Relaxed structures from a DFT study of BH2OC(CF3)(CHC(CF3)(O)) adsorbed on Ir(111)

They can include metastable forms and reference structures, such as a clean host or a free molecule. Learned potentials proposed many of the starting structures, and made any amorphous part.

A slab (BC5F6H3Ir150O2), relaxed in rev-vdW-DF2 with the first 100 atoms held:
167
Lattice="13.643 0 0 -6.8215 11.8152 0 0 0 27.5" pbc="T T F"
Ir 1.364 0.788 6
Ir 4.093 0.788 6
Ir 6.821 0.788 6
Ir 9.55 0.788 6
Ir 12.279 0.788 6
Ir 0 3.151 6
Ir 2.729 3.151 6
Ir 5.457 3.151 6
Ir 8.186 3.151 6
Ir 10.914 3.151 6
Ir -1.364 5.514 6
Ir 1.364 5.514 6
Ir 4.093 5.514 6
Ir 6.822 5.514 6
Ir 9.55 5.514 6
Ir -2.729 7.877 6
Ir 0 7.877 6
Ir 2.729 7.877 6
Ir 5.457 7.877 6
Ir 8.186 7.877 6
Ir -4.093 10.24 6
Ir -1.364 10.24 6
Ir 1.364 10.24 6
Ir 4.093 10.24 6
Ir 6.822 10.24 6
Ir 0 0 8.228
Ir 2.729 0 8.228
Ir 5.457 0 8.228
Ir 8.186 0 8.228
Ir 10.914 0 8.228
Ir -1.364 2.363 8.228
Ir 1.364 2.363 8.228
Ir 4.093 2.363 8.228
Ir 6.822 2.363 8.228
Ir 9.55 2.363 8.228
Ir -2.729 4.726 8.228
Ir 0 4.726 8.228
Ir 2.729 4.726 8.228
Ir 5.457 4.726 8.228
Ir 8.186 4.726 8.228
Ir -4.093 7.089 8.228
Ir -1.364 7.089 8.228
Ir 1.364 7.089 8.228
Ir 4.093 7.089 8.228
Ir 6.821 7.089 8.228
Ir -5.457 9.452 8.228
Ir -2.729 9.452 8.228
Ir 0 9.452 8.228
Ir 2.729 9.452 8.228
Ir 5.457 9.452 8.228
Ir 0 1.575 10.456
Ir 2.729 1.575 10.456
Ir 5.457 1.575 10.456
Ir 8.186 1.575 10.456
Ir 10.914 1.575 10.456
Ir -1.364 3.938 10.456
Ir 1.364 3.938 10.456
Ir 4.093 3.938 10.456
Ir 6.822 3.938 10.456
Ir 9.55 3.938 10.456
Ir -2.729 6.301 10.456
Ir 0 6.301 10.456
Ir 2.729 6.301 10.456
Ir 5.457 6.301 10.456
Ir 8.186 6.301 10.456
Ir -4.093 8.665 10.456
Ir -1.364 8.665 10.456
Ir 1.364 8.665 10.456
Ir 4.093 8.665 10.456
Ir 6.821 8.665 10.456
Ir -5.457 11.027 10.456
Ir -2.729 11.027 10.456
Ir 0 11.027 10.456
Ir 2.729 11.027 10.456
Ir 5.457 11.027 10.456
Ir 1.364 0.788 12.684
Ir 4.093 0.788 12.684
Ir 6.821 0.788 12.684
Ir 9.55 0.788 12.684
Ir 12.279 0.788 12.684
Ir 0 3.151 12.684
Ir 2.729 3.151 12.684
Ir 5.457 3.151 12.684
Ir 8.186 3.151 12.684
Ir 10.914 3.151 12.684
Ir -1.364 5.514 12.684
Ir 1.364 5.514 12.684
Ir 4.093 5.514 12.684
Ir 6.822 5.514 12.684
Ir 9.55 5.514 12.684
Ir -2.729 7.877 12.684
Ir 0 7.877 12.684
Ir 2.729 7.877 12.684
Ir 5.457 7.877 12.684
Ir 8.186 7.877 12.684
Ir -4.093 10.24 12.684
Ir -1.364 10.24 12.684
Ir 1.364 10.24 12.684
Ir 4.093 10.24 12.684
Ir 6.822 10.24 12.684
Ir 0.001 0.003 14.887
Ir -1.361 2.391 14.924
Ir 1.363 2.37 14.895
Ir 4.091 2.363 14.902
Ir 6.821 2.357 14.892
Ir 9.549 2.359 14.9
Ir -2.701 4.726 14.934
Ir 0.012 4.743 14.908
Ir 2.721 4.734 14.902
Ir 5.452 4.724 14.898
Ir 8.19 4.726 14.892
Ir -4.079 7.085 14.892
Ir -1.348 7.099 14.938
Ir 1.372 7.096 14.929
Ir 4.08 7.079 14.91
Ir 6.82 7.085 14.899
Ir -5.452 9.447 14.894
Ir -2.713 9.449 14.907
Ir 2.713 9.443 14.925
Ir 5.451 9.443 14.892
Ir -0.009 9.453 14.906
Ir -4.088 11.812 14.904
Ir -1.361 11.8 14.903
Ir 1.353 11.804 14.91
Ir 4.091 11.813 14.893
Ir 0.002 1.527 17.06
Ir 2.727 1.567 17.074
Ir 5.439 1.595 17.074
Ir 8.198 1.601 17.082
Ir 10.904 1.56 17.079
Ir 4.107 3.927 17.075
Ir 6.825 3.942 17.081
Ir 9.528 3.938 17.077
Ir -2.759 6.287 17.081
Ir 0.022 6.295 17.138
Ir 5.471 6.296 17.076
Ir 8.179 6.297 17.081
Ir -4.128 8.666 17.076
Ir 1.431 8.668 17.114
Ir 4.13 8.677 17.075
Ir 6.822 8.662 17.078
Ir -5.467 11.019 17.078
Ir -2.766 11.048 17.079
Ir 5.46 11.021 17.08
Ir 2.766 11.051 17.076
Ir -1.377 3.914 17.153
Ir 1.348 3.88 17.15
Ir -1.449 8.638 17.23
Ir -0.005 11.108 17.234
Ir 2.77 6.273 17.271
B -0.011 9.455 18.576
H -1.799 8.337 18.765
H 0.089 11.561 18.766
O -0.793 3.936 19.079
C 0.535 4.284 19.089
C 2.08 6.308 19.057
C 0.712 5.823 19.166
O 0.873 8.94 19.361
H 0.086 6.28 19.949
F 3.413 8.081 20.023
F 0.961 2.183 20.164
C 1.203 3.511 20.247
F 2.543 3.686 20.277
C 2.84 6.881 20.26
F 3.847 6.027 20.582
F 2.049 7.005 21.344
F 0.713 3.939 21.437

A slab (BC5F6H3Ir150O2), relaxed in rev-vdW-DF2 with the first 100 atoms held:
167
Lattice="13.643 0 0 -6.8215 11.8152 0 0 0 27.5" pbc="T T F"
Ir 1.364 0.788 6
Ir 4.093 0.788 6
Ir 6.821 0.788 6
Ir 9.55 0.788 6
Ir 12.279 0.788 6
Ir 0 3.151 6
Ir 2.729 3.151 6
Ir 5.457 3.151 6
Ir 8.186 3.151 6
Ir 10.914 3.151 6
Ir -1.364 5.514 6
Ir 1.364 5.514 6
Ir 4.093 5.514 6
Ir 6.822 5.514 6
Ir 9.55 5.514 6
Ir -2.729 7.877 6
Ir 0 7.877 6
Ir 2.729 7.877 6
Ir 5.457 7.877 6
Ir 8.186 7.877 6
Ir -4.093 10.24 6
Ir -1.364 10.24 6
Ir 1.364 10.24 6
Ir 4.093 10.24 6
Ir 6.822 10.24 6
Ir 0 0 8.228
Ir 2.729 0 8.228
Ir 5.457 0 8.228
Ir 8.186 0 8.228
Ir 10.914 0 8.228
Ir -1.364 2.363 8.228
Ir 1.364 2.363 8.228
Ir 4.093 2.363 8.228
Ir 6.822 2.363 8.228
Ir 9.55 2.363 8.228
Ir -2.729 4.726 8.228
Ir 0 4.726 8.228
Ir 2.729 4.726 8.228
Ir 5.457 4.726 8.228
Ir 8.186 4.726 8.228
Ir -4.093 7.089 8.228
Ir -1.364 7.089 8.228
Ir 1.364 7.089 8.228
Ir 4.093 7.089 8.228
Ir 6.821 7.089 8.228
Ir -5.457 9.452 8.228
Ir -2.729 9.452 8.228
Ir 0 9.452 8.228
Ir 2.729 9.452 8.228
Ir 5.457 9.452 8.228
Ir 0 1.575 10.456
Ir 2.729 1.575 10.456
Ir 5.457 1.575 10.456
Ir 8.186 1.575 10.456
Ir 10.914 1.575 10.456
Ir -1.364 3.938 10.456
Ir 1.364 3.938 10.456
Ir 4.093 3.938 10.456
Ir 6.822 3.938 10.456
Ir 9.55 3.938 10.456
Ir -2.729 6.301 10.456
Ir 0 6.301 10.456
Ir 2.729 6.301 10.456
Ir 5.457 6.301 10.456
Ir 8.186 6.301 10.456
Ir -4.093 8.665 10.456
Ir -1.364 8.665 10.456
Ir 1.364 8.665 10.456
Ir 4.093 8.665 10.456
Ir 6.821 8.665 10.456
Ir -5.457 11.027 10.456
Ir -2.729 11.027 10.456
Ir 0 11.027 10.456
Ir 2.729 11.027 10.456
Ir 5.457 11.027 10.456
Ir 1.364 0.788 12.684
Ir 4.093 0.788 12.684
Ir 6.821 0.788 12.684
Ir 9.55 0.788 12.684
Ir 12.279 0.788 12.684
Ir 0 3.151 12.684
Ir 2.729 3.151 12.684
Ir 5.457 3.151 12.684
Ir 8.186 3.151 12.684
Ir 10.914 3.151 12.684
Ir -1.364 5.514 12.684
Ir 1.364 5.514 12.684
Ir 4.093 5.514 12.684
Ir 6.822 5.514 12.684
Ir 9.55 5.514 12.684
Ir -2.729 7.877 12.684
Ir 0 7.877 12.684
Ir 2.729 7.877 12.684
Ir 5.457 7.877 12.684
Ir 8.186 7.877 12.684
Ir -4.093 10.24 12.684
Ir -1.364 10.24 12.684
Ir 1.364 10.24 12.684
Ir 4.093 10.24 12.684
Ir 6.822 10.24 12.684
Ir 2.701 0.007 14.87
Ir -1.358 2.35 14.901
Ir 1.365 2.358 14.897
Ir 4.095 2.36 14.901
Ir 6.825 2.359 14.897
Ir 9.551 2.355 14.897
Ir -2.726 4.725 14.892
Ir -0.001 4.726 14.895
Ir 2.731 4.726 14.894
Ir 5.464 4.728 14.894
Ir 8.187 4.731 14.897
Ir -4.086 7.095 14.905
Ir -1.363 7.112 14.927
Ir 1.367 7.092 14.906
Ir 4.1 7.091 14.897
Ir 6.831 7.11 14.936
Ir 5.486 9.444 14.931
Ir -5.443 9.451 14.919
Ir -2.736 9.476 14.889
Ir -0.01 9.451 14.921
Ir 2.73 9.456 14.899
Ir -6.787 11.796 14.942
Ir -1.358 11.81 14.904
Ir 1.344 11.803 14.924
Ir 4.093 11.807 14.906
Ir -2.697 11.143 17.049
Ir 0.006 1.594 17.088
Ir 2.722 1.597 17.072
Ir 5.476 1.629 17.077
Ir 8.188 1.584 17.086
Ir 10.911 1.581 17.081
Ir -1.355 3.921 17.083
Ir 1.362 3.947 17.084
Ir 4.092 3.945 17.083
Ir 6.83 3.947 17.084
Ir 9.545 3.927 17.084
Ir -2.721 6.247 17.069
Ir 0.011 6.284 17.079
Ir 2.733 6.295 17.083
Ir 5.446 6.284 17.082
Ir 8.196 6.272 17.08
Ir -4.051 8.601 17.125
Ir -1.377 8.617 17.109
Ir 1.393 8.654 17.084
Ir 4.073 8.655 17.081
Ir 2.734 11.029 17.081
Ir 5.429 11.053 17.071
Ir 6.811 8.671 17.155
Ir -5.43 11.015 17.322
Ir -0.02 11.002 17.257
B -1.666 10.728 18.879
H -0.086 10.828 18.902
C -3.555 9.055 19.104
O 7.03 9.087 19.133
O -2.094 9.33 19.149
C -4.431 10.273 19.245
C -5.891 10.218 19.284
H -3.998 11.131 19.767
H -1.773 11.48 19.819
F 5.773 11.336 20.041
F -2.772 7.019 20.093
F 8.735 7.402 20.238
C -3.704 7.995 20.218
C 7.085 11.148 20.312
F 0.854 0.549 20.379
F -3.515 8.581 21.43
F 7.167 10.586 21.541
